Relaxed structures from a DFT study of these cases:
- the reaction Ru(tmm)(CO)3 → Ru(tmm)(CO)2* + CO (Ru(tmm)(CO)3 = tricarbonyl(trimethylenemethane)ruthenium) at a full inhibitor layer of aniline (bound by aniline + OH* → C6H6N* + H2O; 4.2 per nm²), less one molecule per cell, on amorphous HfO2 with 6.7 OH per nm²
- the reaction [C6H6N]* + Ru(tmm)(CO)3 → [C6H6N]Ru(tmm)(CO)2* + CO (Ru(tmm)(CO)3 = tricarbonyl(trimethylenemethane)ruthenium) at a full inhibitor layer of aniline (bound by aniline + OH* → C6H6N* + H2O; 4.2 per nm²), less one molecule per cell, on amorphous HfO2 with 6.7 OH per nm²
- tricarbonyl(trimethylenemethane)ruthenium adsorbed on a full inhibitor layer of aniline (bound by aniline + OH* → C6H6N* + H2O; 4.2 per nm²), less one molecule per cell, on amorphous HfO2 with 6.7 OH per nm²
- the reaction O-H* + Ru(tmm)(CO)3 → O-Ru(CO)3(tmm·H)* (Ru(tmm)(CO)3 = tricarbonyl(trimethylenemethane)ruthenium) at a full inhibitor layer of aniline (bound by aniline + OH* → C6H6N* + H2O; 4.2 per nm²), less one molecule per cell, on amorphous HfO2 with 6.7 OH per nm²
- the reaction [C6H6N]* + Ru(tmm)(CO)3 → [C6H6N]Ru(tmm)(CO)2* + CO (Ru(tmm)(CO)3 = tricarbonyl(trimethylenemethane)ruthenium) at a full inhibitor layer of aniline (bound by aniline + OH* → C6H6N* + H2O; 4.2 per nm²) on amorphous HfO2 with 6.7 OH per nm²
- the reaction Ru(tmm)(CO)3 → Ru(tmm)(CO)2* + CO (Ru(tmm)(CO)3 = tricarbonyl(trimethylenemethane)ruthenium) at a full inhibitor layer of aniline (bound by aniline + OH* → C6H6N* + H2O; 4.2 per nm²) on amorphous HfO2 with 6.7 OH per nm²
- tricarbonyl(trimethylenemethane)ruthenium adsorbed on a full inhibitor layer of aniline (bound by aniline + OH* → C6H6N* + H2O; 4.2 per nm²) on amorphous HfO2 with 6.7 OH per nm²
- the reaction O-H* + Ru(tmm)(CO)3 → O-Ru(CO)3(tmm·H)* (Ru(tmm)(CO)3 = tricarbonyl(trimethylenemethane)ruthenium) at a full inhibitor layer of aniline (bound by aniline + OH* → C6H6N* + H2O; 4.2 per nm²) on amorphous HfO2 with 6.7 OH per nm²

They can include metastable forms and reference structures, such as a clean host or a free molecule. Learned potentials proposed many of the starting structures, and made any amorphous part.

A slab (C31H40Hf28N4O62Ru), relaxed in r2SCAN+rVV10 with the first 49 atoms held:
166
Lattice="11.0452 0 0 -0.3012 10.8186 0 0 0 32.5" pbc="T T F"
H 3.936 6.808 6
O 4.147 7.473 6.655
H 0.503 1.544 7.021
H 2.618 3.776 7.005
O 1.034 0.885 7.479
O 1.971 3.436 7.627
H 6.892 8.544 7.691
O 1.544 9.102 7.869
O 9.528 8.735 8.066
Hf 3.057 7.979 8.209
H 4.377 10.627 8.22
O 2.018 6.307 8.3
O 4.565 9.685 8.312
O 6.901 8.257 8.61
Hf -0.088 9.996 8.559
O 10.165 4.413 8.75
Hf 2.333 1.742 8.914
O 4.261 1.958 8.916
Hf 1.026 4.792 8.981
H 6.879 6.044 8.958
O 9.872 0.572 9.287
O 6.962 5.309 9.578
O 7.571 2.533 9.751
Hf 8.725 8.243 9.782
O 1.72 0.124 9.932
Hf 5.617 9.168 10.042
O 1.548 3.061 10.13
Hf 8.717 4.309 10.109
O 3.958 7.954 10.117
Hf 5.618 2.347 10.356
O 9.403 6.454 10.389
O 10.53 9.066 10.431
O 5.564 0.263 10.567
Hf 8.797 1.012 10.78
O 7.66 9.826 10.836
O 0.983 5.385 10.872
O 5.046 4.194 10.951
O 6.887 7.56 10.973
O 9.74 2.813 11.216
Hf 6.206 5.764 11.69
O 1.466 8.172 11.661
Hf 0.733 10.249 11.7
Hf -0.152 6.857 11.828
Hf 0.517 3.438 11.92
O 7.726 4.499 11.956
O 4.279 2.079 12.061
O 6.846 1.814 12.203
Hf 3.387 7.977 12.179
O 5.192 9.052 12.168
O 9.954 0.188 12.271
O 0.993 1.494 12.353
O 4.18 6.124 12.353
O 2.786 10.188 12.542
Hf 5.155 0.297 12.644
O 10.286 5.038 12.6
Hf 4.042 3.957 12.818
O 9.402 8.105 12.789
Hf 7.377 8.7 12.753
O 2.069 4.021 13.152
O 6.75 6.891 13.478
O 6.698 10.462 13.509
Hf 7.484 3.148 13.572
O 5.81 4.334 13.61
O 0.435 9.913 13.726
O 0.383 6.87 13.917
Hf 10.776 1.073 13.994
O -0.054 3.159 14.22
O 2.984 8.11 14.245
O 8.85 1.752 14.318
O 4.445 0.033 14.55
Hf 10.237 5.149 14.587
Hf 10.142 8.615 14.738
O 3.869 2.838 14.821
O 8.293 4.696 14.827
Hf 2.222 10.088 14.775
O 6.48 1.899 14.935
O 7.938 8.759 14.862
H 5.76 4.898 14.972
O 1.578 1.231 15.077
Hf 1.871 3.361 15.111
Hf 7.895 0.147 15.177
O 3.195 5.236 15.167
Hf 7.459 6.669 15.372
Hf 1.895 6.829 15.378
O 9.621 10.538 15.381
O 9.474 6.838 15.607
O 0.752 5.038 15.844
Hf 4.837 1.483 15.91
O 5.866 5.335 15.904
O 0.948 8.626 15.863
O 6.487 0.154 16.695
H 7.681 3.007 16.698
N 3.118 10.673 16.843
Hf 4.182 4.886 16.94
H 3.867 10 17.021
O 2.622 3.422 17.127
N 6.687 7.553 17.136
O 3.03 6.7 17.173
H 0.912 0.698 17.279
H 9.182 8.508 17.293
H 5.823 7.155 17.487
H 6.225 10.401 17.48
N 5.176 2.849 17.664
C 7.632 2.894 17.773
H 2.078 3.344 17.921
H 3.047 7.274 17.945
H 9.755 2.945 18.012
C 7.164 8.46 18.044
C 8.487 8.942 17.999
C 2.84 0.202 18.084
C 1.524 0.672 18.172
H 4.429 2.633 18.326
C 6.384 2.817 18.4
O 8.498 5.763 18.385
C 8.798 2.875 18.524
H 9.973 10.208 18.836
N 4.792 5.415 18.884
C 8.946 9.877 18.91
H 5.654 4.88 18.998
O 0.918 8.574 19.052
C 6.342 8.966 19.078
C 9.227 6.034 19.221
H 5.328 8.591 19.168
H 4.32 10.604 19.212
C 3.596 0.134 19.263
C 1.003 1.068 19.397
H -0.019 1.423 19.44
H 2.639 6.824 19.616
C 0.346 7.775 19.638
O 1.369 4.207 19.747
C 6.346 2.745 19.8
C 8.752 2.829 19.912
C 8.125 10.358 19.922
C 4.65 6.187 20.018
C 6.82 9.887 20
C 0.639 5.028 20.088
H 5.383 2.695 20.3
C 3.494 6.942 20.264
C 3.059 0.512 20.486
C 7.517 2.767 20.545
H 9.664 2.851 20.497
H 8.797 0.26 20.636
C 1.756 0.989 20.563
Ru 10.488 6.408 20.611
H 6.566 5.648 20.828
H 6.16 10.233 20.789
C 5.673 6.246 20.986
H 3.67 0.436 21.379
C 3.403 7.785 21.363
H 1.336 1.3 21.512
H 2.509 8.383 21.49
H 7.46 2.725 21.627
H 8.161 7.673 21.632
C 9.213 7.753 21.869
H 9.607 8.759 21.938
H 8.358 5.224 22.09
C 5.556 7.052 22.104
C 9.41 5.382 22.29
C 4.432 7.855 22.292
C 9.872 6.704 22.581
H 9.948 4.54 22.709
C 0.248 6.84 22.664
H 6.355 7.068 22.837
H 0.665 7.833 22.771
H 0.836 6.032 23.081
H 4.355 8.502 23.157

A slab (C31H40Hf28N4O62Ru), relaxed in r2SCAN+rVV10 with the first 49 atoms held:
166
Lattice="11.0452 0 0 -0.3012 10.8186 0 0 0 32.5" pbc="T T F"
H 3.936 6.808 6
O 4.147 7.473 6.655
H 0.503 1.544 7.021
H 2.618 3.776 7.005
O 1.034 0.885 7.479
O 1.971 3.436 7.627
H 6.892 8.544 7.691
O 1.544 9.102 7.869
O 9.528 8.735 8.066
Hf 3.057 7.979 8.209
H 4.377 10.627 8.22
O 2.018 6.307 8.3
O 4.565 9.685 8.312
O 6.901 8.257 8.61
Hf -0.088 9.996 8.559
O 10.165 4.413 8.75
Hf 2.333 1.742 8.914
O 4.261 1.958 8.916
Hf 1.026 4.792 8.981
H 6.879 6.044 8.958
O 9.872 0.572 9.287
O 6.962 5.309 9.578
O 7.571 2.533 9.751
Hf 8.725 8.243 9.782
O 1.72 0.124 9.932
Hf 5.617 9.168 10.042
O 1.548 3.061 10.13
Hf 8.717 4.309 10.109
O 3.958 7.954 10.117
Hf 5.618 2.347 10.356
O 9.403 6.454 10.389
O 10.53 9.066 10.431
O 5.564 0.263 10.567
Hf 8.797 1.012 10.78
O 7.66 9.826 10.836
O 0.983 5.385 10.872
O 5.046 4.194 10.951
O 6.887 7.56 10.973
O 9.74 2.813 11.216
Hf 6.206 5.764 11.69
O 1.466 8.172 11.661
Hf 0.733 10.249 11.7
Hf -0.152 6.857 11.828
Hf 0.517 3.438 11.92
O 7.726 4.499 11.956
O 4.279 2.079 12.061
O 6.846 1.814 12.203
Hf 3.387 7.977 12.179
O 5.192 9.052 12.168
O 9.96 0.176 12.26
O 0.986 1.482 12.341
O 4.172 6.109 12.334
O 2.799 10.181 12.536
Hf 5.153 0.295 12.636
O 10.29 5.032 12.586
Hf 4.031 3.999 12.77
O 9.392 8.094 12.788
Hf 7.371 8.687 12.76
O 2.091 3.894 13.167
O 6.722 6.874 13.474
O 6.686 10.451 13.517
Hf 7.481 3.124 13.603
O 5.771 4.246 13.632
O 0.435 9.91 13.715
O 0.388 6.867 13.897
Hf 10.792 1.068 13.988
O -0.059 3.155 14.225
O 3.01 8.112 14.227
O 8.861 1.722 14.258
O 4.426 0.145 14.533
Hf 10.237 5.139 14.57
Hf 10.154 8.6 14.74
O 8.288 4.688 14.813
Hf 2.234 10.099 14.751
O 7.934 8.736 14.87
H 5.761 4.846 14.991
O 1.598 1.217 15.071
O 6.57 1.891 15.088
O 3.172 5.205 15.069
Hf 7.927 0.127 15.164
Hf 1.86 3.359 15.178
O 3.89 2.884 15.298
Hf 7.464 6.637 15.378
Hf 1.915 6.831 15.365
O 9.633 10.52 15.381
O 9.478 6.818 15.597
O 0.745 5.073 15.82
O 0.961 8.629 15.821
O 5.869 5.284 15.91
Hf 4.932 1.376 16.056
O 6.285 10.812 16.746
N 3.19 10.487 16.812
Hf 4.147 4.751 16.873
H 3.926 9.783 16.912
O 3.178 6.676 17.047
N 6.82 7.381 17.235
H 0.98 0.472 17.261
O 10.237 2.665 17.335
O 2.35 3.602 17.255
H 9.367 8.156 17.498
H 6.364 10.175 17.473
H 5.934 6.996 17.55
H 7.47 2.314 17.806
H 1.692 4.007 17.839
N 4.822 2.633 17.868
H 3.234 7.196 17.853
C 2.571 10.66 18.07
C 1.554 0.305 18.163
H 3.861 2.566 18.21
C 10.392 3.378 18.226
O 0.52 7.077 18.189
C 7.35 8.153 18.248
C 8.712 8.497 18.288
C 0.159 6.114 18.694
C 7.043 2.228 18.8
N 4.625 5.305 18.87
C 5.669 2.421 18.974
H 5.396 4.68 19.098
H 4.316 10.108 19.201
C 6.552 8.564 19.336
C 3.283 10.436 19.255
C 0.984 0.535 19.406
H 11.001 0.874 19.45
H 2.565 7.059 19.377
H 5.505 8.278 19.352
C 9.255 9.134 19.392
H 10.322 9.32 19.408
C 8.761 5.15 19.614
O 7.668 5.468 19.566
H 8.887 1.68 19.719
Ru 10.595 4.605 19.672
C 7.84 1.894 19.882
C 4.345 5.995 20.038
C 3.279 6.904 20.173
C 5.145 2.369 20.271
H 1.744 2.899 20.288
H 4.087 2.552 20.419
C 7.1 9.222 20.427
C 1.506 3.923 20.55
H 2.304 4.651 20.474
C 8.461 9.502 20.473
C 2.703 10.67 20.492
C 1.695 0.307 20.581
H 5.925 5.048 21.149
C 7.308 1.81 21.164
H 10.628 2.189 21.212
C 5.123 5.772 21.197
H 6.454 9.498 21.254
H 8.898 9.994 21.334
C 5.958 2.072 21.355
C 10.42 3.226 21.44
C 3.039 7.568 21.371
H 2.201 8.254 21.419
H 3.288 10.502 21.389
H 1.242 0.487 21.549
C 0.458 4.152 21.496
H 0.82 6.286 21.592
C 0.063 5.516 21.657
H 7.937 1.531 22.001
H 9.533 3.421 22.029
H 5.527 2.033 22.349
H 10.236 5.74 22.258
C 4.879 6.44 22.382
C 3.837 7.359 22.485
H 5.509 6.235 23.241
H 3.641 7.879 23.415

A slab (C31H40Hf28N4O62Ru), relaxed in r2SCAN+rVV10 with the first 49 atoms held:
166
Lattice="11.0452 0 0 -0.3012 10.8186 0 0 0 32.5" pbc="T T F"
H 3.936 6.808 6
O 4.147 7.473 6.655
H 0.503 1.544 7.021
H 2.618 3.776 7.005
O 1.034 0.885 7.479
O 1.971 3.436 7.627
H 6.892 8.544 7.691
O 1.544 9.102 7.869
O 9.528 8.735 8.066
Hf 3.057 7.979 8.209
H 4.377 10.627 8.22
O 2.018 6.307 8.3
O 4.565 9.685 8.312
O 6.901 8.257 8.61
Hf -0.088 9.996 8.559
O 10.165 4.413 8.75
Hf 2.333 1.742 8.914
O 4.261 1.958 8.916
Hf 1.026 4.792 8.981
H 6.879 6.044 8.958
O 9.872 0.572 9.287
O 6.962 5.309 9.578
O 7.571 2.533 9.751
Hf 8.725 8.243 9.782
O 1.72 0.124 9.932
Hf 5.617 9.168 10.042
O 1.548 3.061 10.13
Hf 8.717 4.309 10.109
O 3.958 7.954 10.117
Hf 5.618 2.347 10.356
O 9.403 6.454 10.389
O 10.53 9.066 10.431
O 5.564 0.263 10.567
Hf 8.797 1.012 10.78
O 7.66 9.826 10.836
O 0.983 5.385 10.872
O 5.046 4.194 10.951
O 6.887 7.56 10.973
O 9.74 2.813 11.216
Hf 6.206 5.764 11.69
O 1.466 8.172 11.661
Hf 0.733 10.249 11.7
Hf -0.152 6.857 11.828
Hf 0.517 3.438 11.92
O 7.726 4.499 11.956
O 4.279 2.079 12.061
O 6.846 1.814 12.203
Hf 3.387 7.977 12.179
O 5.192 9.052 12.168
O 9.962 0.182 12.263
O 0.999 1.488 12.345
O 4.177 6.123 12.344
Hf 5.157 0.296 12.643
O 10.278 5.034 12.581
O 2.792 10.188 12.551
Hf 4.043 3.965 12.815
O 9.4 8.108 12.8
Hf 7.375 8.689 12.759
O 2.074 4.004 13.151
O 6.749 6.888 13.471
O 6.697 10.456 13.515
Hf 7.481 3.15 13.569
O 5.807 4.327 13.612
O 0.438 9.91 13.727
O 0.388 6.855 13.899
Hf 10.779 1.067 13.983
O -0.055 3.146 14.19
O 8.852 1.75 14.294
O 2.991 8.118 14.253
O 4.456 0.063 14.556
Hf 10.237 5.134 14.564
O 8.29 4.696 14.824
Hf 10.144 8.62 14.754
Hf 2.236 10.082 14.77
O 3.873 2.842 14.874
O 7.927 8.747 14.892
O 6.503 1.903 14.969
H 5.722 4.977 14.957
O 1.58 1.227 15.073
Hf 1.872 3.343 15.108
O 3.215 5.273 15.116
Hf 7.9 0.157 15.175
Hf 7.492 6.665 15.386
Hf 1.874 6.811 15.358
O 9.616 10.54 15.379
O 9.508 6.82 15.581
O 0.747 5.004 15.809
Hf 4.863 1.488 15.936
O 5.828 5.42 15.878
O 0.942 8.624 15.858
O 6.546 0.15 16.745
H 7.541 3.589 16.656
N 3.139 10.654 16.844
Hf 4.148 4.929 16.923
O 2.573 3.474 17.144
H 3.888 9.989 17.05
H 0.88 0.498 17.243
O 2.773 6.544 17.231
N 7.005 7.344 17.315
H 9.569 8.071 17.499
H 6.339 10.391 17.524
N 5.138 2.957 17.658
C 7.563 3.323 17.702
H 6.139 6.985 17.711
H 1.915 3.664 17.826
H 9.673 3.637 17.876
C 2.852 0.256 18.057
C 1.509 0.644 18.111
H 2.547 6.871 18.109
C 8.898 8.634 18.138
C 7.531 8.304 18.151
H 4.419 2.68 18.329
C 6.375 2.974 18.352
C 8.763 3.349 18.398
N 4.735 5.632 18.829
H 3.531 8.09 18.92
C 9.418 9.57 19.016
H 10.483 9.765 18.996
C 6.72 8.977 19.091
H 4.666 0.077 19.208
C 3.626 0.397 19.22
H 5.451 4.98 19.151
H 5.675 8.699 19.17
C 0.985 1.217 19.262
H 10.984 1.501 19.271
O 1.034 5.072 19.46
C 6.426 2.668 19.717
C 8.809 3.031 19.751
C 4.301 6.338 19.943
C 3.631 7.573 19.87
C 8.607 10.226 19.937
C 7.252 9.913 19.969
H 5.508 2.405 20.234
H 9.744 3.069 20.294
C 0.42 5.501 20.332
C 3.091 0.958 20.373
C 1.77 1.391 20.397
C 7.632 2.692 20.404
O 7.723 6.181 20.394
H 9.328 0.129 20.626
H 6.598 10.396 20.688
C 8.752 6.19 20.886
H 2.668 9.165 20.916
C 3.183 8.219 21.018
C 4.537 5.818 21.233
H 3.709 1.046 21.26
H 1.352 1.828 21.296
H 5.077 4.88 21.317
H 7.647 2.438 21.459
C -0.174 7.98 21.72
Ru 10.437 6.118 21.814
O 0.088 9.092 21.775
C 3.417 7.684 22.275
C 4.114 6.481 22.37
H 10.818 3.369 22.514
H 9.07 3.837 22.84
C 10.11 4.136 22.805
H 1.599 4.906 23.139
H 3.075 8.2 23.164
H 4.326 6.052 23.344
C 0.848 5.625 23.441
C 10.554 5.184 23.669
H 8.548 5.967 23.948
C 9.598 6.225 23.888
H 1.213 6.495 23.972
H 9.904 7.107 24.438

A slab (C24H34Hf28N4O59), relaxed in r2SCAN+rVV10 with the first 49 atoms held:
149
Lattice="11.0452 0 0 -0.3012 10.8186 0 0 0 30" pbc="T T F"
H 3.936 6.808 6
O 4.147 7.473 6.655
H 0.503 1.544 7.021
H 2.618 3.776 7.005
O 1.034 0.885 7.479
O 1.971 3.436 7.627
H 6.892 8.544 7.691
O 1.544 9.102 7.87
O 9.528 8.735 8.066
Hf 3.057 7.979 8.209
H 4.377 10.627 8.22
O 2.018 6.307 8.3
O 4.565 9.685 8.312
O 6.901 8.257 8.61
Hf -0.088 9.996 8.559
O 10.165 4.413 8.75
Hf 2.333 1.742 8.914
O 4.261 1.958 8.916
Hf 1.026 4.792 8.981
H 6.879 6.044 8.958
O 9.872 0.572 9.287
O 6.962 5.309 9.578
O 7.571 2.533 9.751
Hf 8.725 8.243 9.782
O 1.72 0.124 9.932
Hf 5.617 9.168 10.042
O 1.548 3.061 10.13
Hf 8.717 4.309 10.109
O 3.958 7.954 10.117
Hf 5.618 2.347 10.356
O 9.403 6.454 10.389
O 10.53 9.066 10.431
O 5.564 0.263 10.567
Hf 8.797 1.012 10.78
O 7.66 9.826 10.836
O 0.983 5.385 10.872
O 5.046 4.194 10.951
O 6.887 7.56 10.973
O 9.74 2.813 11.216
Hf 6.206 5.764 11.69
O 1.466 8.172 11.661
Hf 0.733 10.249 11.7
Hf -0.152 6.857 11.828
Hf 0.517 3.438 11.92
O 7.726 4.499 11.956
O 4.279 2.079 12.061
O 6.846 1.814 12.203
Hf 3.387 7.977 12.179
O 5.192 9.052 12.168
O 9.967 0.188 12.262
O 1.001 1.494 12.353
O 4.179 6.127 12.354
Hf 5.154 0.295 12.647
O 10.282 5.037 12.591
O 2.79 10.194 12.554
Hf 4.044 3.951 12.818
O 9.397 8.11 12.802
Hf 7.371 8.689 12.762
O 2.07 4.03 13.144
O 6.749 6.885 13.477
O 6.7 10.459 13.514
Hf 7.481 3.154 13.567
O 5.809 4.335 13.618
O 0.438 9.912 13.729
O 0.385 6.87 13.904
Hf 10.778 1.071 13.988
O -0.049 3.156 14.207
O 2.988 8.111 14.241
O 8.852 1.756 14.301
O 4.46 0.04 14.565
Hf 10.245 5.149 14.575
Hf 10.14 8.616 14.75
O 3.871 2.808 14.784
O 8.293 4.707 14.821
Hf 2.229 10.092 14.774
O 7.918 8.742 14.895
O 6.497 1.908 14.959
H 5.717 4.949 14.988
O 1.577 1.226 15.082
Hf 1.875 3.358 15.099
Hf 7.895 0.158 15.178
O 3.184 5.207 15.179
Hf 7.483 6.656 15.389
Hf 1.898 6.828 15.365
O 9.612 10.537 15.372
O 9.498 6.829 15.599
O 0.754 5.037 15.826
Hf 4.849 1.506 15.918
O 5.827 5.391 15.911
O 0.949 8.622 15.862
H 7.606 3.494 16.626
O 6.525 0.162 16.727
N 3.127 10.675 16.855
Hf 4.149 4.908 16.968
H 3.876 10.003 17.04
O 2.611 3.432 17.116
O 3.049 6.762 17.126
H 0.941 0.748 17.274
N 6.95 7.344 17.321
H 9.457 8.246 17.478
H 6.29 10.413 17.515
N 5.199 2.928 17.662
C 7.614 3.363 17.697
H 6.054 7.018 17.668
H 2.239 2.961 17.873
H 9.695 3.833 17.872
H 2.94 7.227 17.966
C 2.861 0.239 18.087
C 7.412 8.35 18.137
C 8.749 8.785 18.097
C 1.562 0.762 18.161
H 4.503 2.655 18.358
C 6.427 3.043 18.362
C 8.79 3.559 18.408
C 9.194 9.816 18.908
H 10.237 10.104 18.854
N 4.467 5.418 18.986
C 6.558 8.996 19.06
H 5.534 8.644 19.151
H 4.318 10.598 19.24
C 3.618 0.199 19.27
H 5.359 5.044 19.312
H 1.895 6.063 19.307
C 1.078 1.291 19.354
H 0.069 1.691 19.378
C 6.462 2.898 19.755
C 8.814 3.437 19.794
C 8.337 10.458 19.796
C 7.018 10.024 19.875
C 3.944 6.259 19.957
C 2.57 6.568 19.991
H 5.548 2.644 20.285
H 9.728 3.614 20.348
H 8.989 0.451 20.418
C 3.122 0.714 20.459
C 1.854 1.286 20.508
C 7.643 3.095 20.46
H 6.334 10.494 20.575
H 5.822 6.601 20.949
C 4.761 6.834 20.947
C 2.059 7.461 20.926
H 0.998 7.687 20.917
H 3.736 0.672 21.352
H 1.472 1.701 21.432
H 7.64 2.989 21.539
C 4.238 7.705 21.89
C 2.887 8.042 21.878
H 4.898 8.132 22.637
H 2.484 8.734 22.607

A slab (C30H40Hf28N4O61Ru), relaxed in r2SCAN+rVV10 with the first 49 atoms held:
164
Lattice="11.0452 0 0 -0.3012 10.8186 0 0 0 32.5" pbc="T T F"
H 3.936 6.808 6
O 4.147 7.473 6.655
H 0.503 1.544 7.021
H 2.618 3.776 7.005
O 1.034 0.885 7.479
O 1.971 3.436 7.627
H 6.892 8.544 7.691
O 1.544 9.102 7.869
O 9.528 8.735 8.066
Hf 3.057 7.979 8.209
H 4.377 10.627 8.22
O 2.018 6.307 8.3
O 4.565 9.685 8.312
O 6.901 8.257 8.61
Hf -0.088 9.996 8.559
O 10.165 4.413 8.75
Hf 2.333 1.742 8.914
O 4.261 1.958 8.916
Hf 1.026 4.792 8.981
H 6.879 6.044 8.958
O 9.872 0.572 9.287
O 6.962 5.309 9.578
O 7.571 2.533 9.751
Hf 8.725 8.243 9.782
O 1.72 0.124 9.932
Hf 5.617 9.168 10.042
O 1.548 3.061 10.13
Hf 8.717 4.309 10.109
O 3.958 7.954 10.117
Hf 5.618 2.347 10.356
O 9.403 6.454 10.389
O 10.53 9.066 10.431
O 5.564 0.263 10.567
Hf 8.797 1.012 10.78
O 7.66 9.826 10.836
O 0.983 5.385 10.872
O 5.046 4.194 10.951
O 6.887 7.56 10.973
O 9.74 2.813 11.216
Hf 6.206 5.764 11.69
O 1.466 8.172 11.661
Hf 0.733 10.249 11.7
Hf -0.152 6.857 11.828
Hf 0.517 3.438 11.92
O 7.726 4.499 11.956
O 4.279 2.079 12.061
O 6.846 1.814 12.203
Hf 3.387 7.977 12.179
O 5.192 9.052 12.168
O 9.971 0.171 12.259
O 0.997 1.484 12.349
O 4.173 6.113 12.332
O 2.8 10.162 12.528
Hf 5.155 0.297 12.621
O 10.305 5.029 12.616
Hf 7.386 8.7 12.746
Hf 4.025 3.993 12.763
O 9.418 8.096 12.776
O 2.091 3.868 13.16
O 6.744 6.898 13.487
O 6.684 10.469 13.487
Hf 7.481 3.152 13.606
O 5.769 4.283 13.604
O 0.455 9.913 13.719
O 0.41 6.831 13.932
Hf 10.813 1.08 13.991
O 8.887 1.76 14.203
O -0.036 3.165 14.273
O 3.012 8.108 14.255
O 4.388 0.216 14.489
Hf 10.212 5.137 14.613
Hf 10.17 8.614 14.732
Hf 2.249 10.099 14.749
O 8.265 4.728 14.76
O 7.958 8.792 14.824
H 5.722 4.987 14.861
O 3.109 5.2 15.043
Hf 7.945 0.168 15.11
O 1.616 1.215 15.109
O 6.632 1.933 15.152
Hf 1.884 3.343 15.18
O 3.946 2.895 15.281
Hf 7.415 6.75 15.419
Hf 1.915 6.839 15.405
O 9.653 10.552 15.367
O 9.448 6.867 15.56
O 5.788 5.434 15.791
O 0.942 8.62 15.855
O 0.685 5.045 15.978
Hf 4.976 1.324 16.065
H 4.074 9.617 16.597
O 6.244 10.671 16.585
N 3.336 10.311 16.743
Hf 4.199 4.696 16.812
H 6.185 9.717 16.847
N 6.557 7.853 17.093
H 8.902 9.179 17.07
O 2.427 3.578 17.205
O 3.054 6.532 17.159
C 8.994 5.194 17.548
O 7.857 5.447 17.48
H 5.766 7.319 17.454
H 10.967 1.868 17.579
H 1.497 0.605 17.821
H 9.198 2.238 17.875
N 4.746 2.47 17.88
H 1.795 3.935 17.865
H 3.127 7.051 17.97
H 7.314 1.904 18.125
H 3.752 2.482 18.099
C 10.229 2.484 18.084
Ru 10.655 4.682 18.089
C 8.522 8.959 18.057
C 2.913 10.18 18.079
C 7.312 8.268 18.205
C 2.08 0.035 18.535
H 5.945 4.942 18.733
N 4.973 5.247 18.697
C 0.144 6.408 18.707
H 4.565 8.934 18.657
C 3.654 9.42 18.993
H 10.197 9.893 18.98
C 6.786 1.875 19.071
C 5.426 2.18 19.081
H 1.637 2.712 19.226
O 0.473 7.404 19.165
C 9.255 9.388 19.152
C 10.561 3.047 19.359
H 2.477 5.756 19.454
C 6.871 8.036 19.517
C 0.877 3.396 19.58
H 8.574 3.862 19.728
H 5.943 7.504 19.676
C 9.636 4.016 19.872
C 1.41 10.775 19.873
C 4.541 5.494 19.986
H 0.832 0.493 20.214
H 8.482 1.203 20.191
C 7.436 1.48 20.233
C 4.741 2.13 20.3
H 3.685 2.378 20.329
C 3.195 5.778 20.261
C 3.276 9.338 20.325
C 8.81 9.141 20.444
H 1.128 3.94 20.482
C 7.607 8.464 20.613
H 9.912 4.562 20.767
C 2.149 10.017 20.774
H 6.473 5.233 20.903
H 3.87 8.746 21.011
C 5.429 5.471 21.08
H 9.391 9.466 21.299
C 6.744 1.416 21.436
C 5.394 1.752 21.461
C 2.761 6.049 21.55
H 7.227 8.258 21.608
H 1.713 6.28 21.716
H 1.852 9.958 21.814
H 7.249 1.1 22.34
H 4.84 1.715 22.392
C 4.989 5.737 22.366
C 3.651 6.037 22.618
H 5.699 5.704 23.184
H 3.312 6.248 23.624
